Computed properties of Na4Ag2BrCl5 (Cmmm)

Na4Ag2BrCl5 was modelled from Na2AgCl3 (I4/mmm; itself a constructed crystal) by replacing 16.7% of the Cl by Br in an ordered pattern.

How was it computed?
Structure relaxed by r2SCAN in our DFT code. Also run on that structure: the hybrid HSE06 (VASP). Relaxed separately: PBEsol (our DFT code).

Computing times, on virtual CPUs of a shared AMD EPYC server
Method | k-points | One run
r2SCAN (our DFT code) | 5×5×5 | 58 s on 1 CPU
PBEsol (our DFT code) | 5×5×5 | 37 s on 1 CPU
r2SCAN+D3(BJ)-ATM (our DFT code) | 5×5×5 | 72 s on 1 CPU
mBEEF (VASP) | 5×5×5 | not given
HSE06 (VASP) | 3×3×3 | not given
DSH (our DFT code) | 3×3×3 | 65 s on 2 CPUs
One run is the wall time to compute the 12-atom cell from scratch, at fixed geometry with those k-points, plus any analysis of its bands, orbitals and charges, which differs between methods. One run of DSH (our DFT code) leaves out the run for its permittivity.

The formation energy's elemental references include the Br2 molecule.

Where are the atoms?
data_Na4Ag2BrCl5
_symmetry_space_group_name_H-M 'Cmmm'
_symmetry_Int_Tables_number 65
_cell_length_a 5.62
_cell_length_b 17.032
_cell_length_c 5.617
_cell_angle_alpha 90
_cell_angle_beta 90
_cell_angle_gamma 90
loop_
_atom_site_label
_atom_site_fract_x
_atom_site_fract_y
_atom_site_fract_z
Na1 0 0.3289 0
Na2 0 0.1641 0.5
Br1 0 0.5 0
Cl1 0 0 0.5
Cl2 0 0.1662 0
Cl3 0 0.332 0.5
Ag1 0 0 0
Ag2 0 0.5 0.5

Ag has 2 Br at 2.81 and 4 Cl at 2.81 to 2.86 Å.

What does the calculation predict?
Property | r2SCAN | HSE06 | PBEsol
Band gap (eV) | 2.29 | 3.12 | 1.55
Formation energy (eV/atom) | −1.586 | n/a | −1.358
Volume per atom (Å³) | 22.40 | n/a | 21.80
Mean static permittivity | 7.6 | n/a | 8.7
Bulk modulus (GPa) | n/a | n/a | 34
Harmonic-mean electron mass (m_e) | 0.372 | n/a | 0.340

In r2SCAN the gap is indirect; the valence edge is mainly Ag d, Br p and Cl p. The hybrid DSH in our DFT code disagrees on the band gap, giving 4.99 eV.

What is known of its stability?
At 0 K, r2SCAN finds no imaginary vibration at the zone centre. Its r2SCAN energy of mixing from Na2AgCl3 and Na2AgBr3 in the I4/mmm structure is −3 meV/atom.